Relaxed structures: InAs0.9375Sb0.0625/AlAs0.5Sb0.5 on AlAs0.5Sb0.5(001)

Each layer is strained to the substrate's lattice, and an alloy is one quasirandom cell.

Bulk InAs0.9375Sb0.0625, strained in its (001) plane (InAs0.9375Sb0.0625), relaxed in r2SCAN+rVV10:
{"group": "P-4m2", "cell": {"a": 8.365, "c": 12.666}, "sites": [["As", "1a", 0, 0, 0], ["As", "1b", 0.5, 0.5, 0], ["As", "1c", 0.5, 0.5, 0.5], ["As", "2g", 0, 0.5, 0.5005], ["As", "2g", 0, 0.5, 0.9999], ["As", "8l", 0.2515, 0.2529, 0.2479], ["In", "4j", 0, 0.2501, 0.1246], ["In", "4j", 0, 0.26, 0.6319], ["In", "4k", 0.25, 0.5, 0.3756], ["In", "4k", 0.2516, 0.5, 0.8768], ["Sb", "1d", 0, 0, 0.5]]}

A superlattice of the two layers (24 Al, 37 As, 24 In and 11 Sb atoms), relaxed in r2SCAN:
96
Lattice="8.3651 0 0 0 8.3651 0 0 0 36.6985" pbc="T T T"
In 8.34 0.006 0.735
In 0.002 4.177 0.698
In 4.207 0.064 0.804
In 4.179 4.108 0.766
As 2.075 0.008 2.324
As 2.073 4.171 2.32
As 6.29 4.173 2.318
As 6.292 0.01 2.37
In 2.081 2.09 3.916
In 6.283 2.105 3.93
In 2.092 6.272 3.904
In 6.274 6.26 3.919
As 0.003 2.094 5.496
As 4.178 2.094 5.501
As 0.004 6.27 5.504
As 4.179 6.27 5.504
In 0 0.014 7.073
In 4.183 0.001 7.093
In 0.002 4.167 7.078
In 4.181 4.181 7.098
As 2.078 0.025 8.67
As 6.287 0.025 8.671
As 2.078 4.156 8.671
As 6.287 4.157 8.673
In 2.008 6.271 10.204
In 6.357 6.273 10.21
In 2.093 2.093 10.303
In 6.273 2.091 10.308
As 0.004 2.095 11.895
As 4.179 2.096 11.905
As 0.004 6.269 11.887
Sb 4.178 6.269 11.893
In 0.016 -0.001 13.477
In 0 4.183 13.494
In 4.168 0.081 13.573
In 4.183 4.101 13.59
As 2.067 0.012 15.133
As 6.298 0.012 15.078
As 2.067 4.171 15.132
As 6.298 4.171 15.128
In 2.08 2.093 16.728
In 6.285 2.065 16.689
In 2.09 6.272 16.713
In 6.277 6.3 16.674
As 4.202 2.076 18.303
As 8.346 2.073 18.302
As 4.204 6.292 18.3
As 8.347 6.29 18.304
Al 4.281 4.185 19.622
Al 8.277 4.168 19.606
Al 4.191 0 19.686
Al 8.356 0.013 19.671
As 2.078 0.018 21.055
As 6.285 0.01 21.056
Sb 2.085 4.176 21.108
As 6.29 4.168 21.071
Al 6.349 6.281 22.412
Al 6.283 2.077 22.469
Al 1.995 6.407 22.528
Al 2.089 1.971 22.581
As 4.222 2.038 23.905
As 8.331 2.054 23.904
As 8.317 6.318 23.917
Sb 4.21 6.304 23.977
Al 8.354 4.179 25.233
Al 8.262 0.013 25.348
Al 4.185 4.036 25.357
Al 4.303 0.126 25.474
Sb 2.06 0.041 26.903
As 6.324 0.056 26.891
Sb 2.046 4.133 26.898
Sb 6.311 4.151 26.905
Al 6.282 6.408 28.319
Al 6.387 1.98 28.445
Al 2.094 6.27 28.444
Al 1.957 2.085 28.57
As 8.311 2.043 30
Sb 4.214 2.056 29.983
Sb 4.232 6.318 29.989
Sb 8.325 6.304 29.987
Al 8.24 4.063 31.419
Al 8.354 0.104 31.54
Al 4.327 4.18 31.533
Al 4.185 0.012 31.652
Sb 2.062 4.155 32.921
As 2.049 0.05 32.97
As 6.31 0.035 32.98
As 6.325 4.142 32.985
Al 6.394 6.279 34.302
Al 6.282 2.079 34.423
Al 1.957 6.376 34.364
Al 2.092 2.011 34.486
As 4.202 2.068 35.805
As 8.353 2.074 35.808
Sb 4.192 6.287 35.763
As 8.341 6.294 35.808
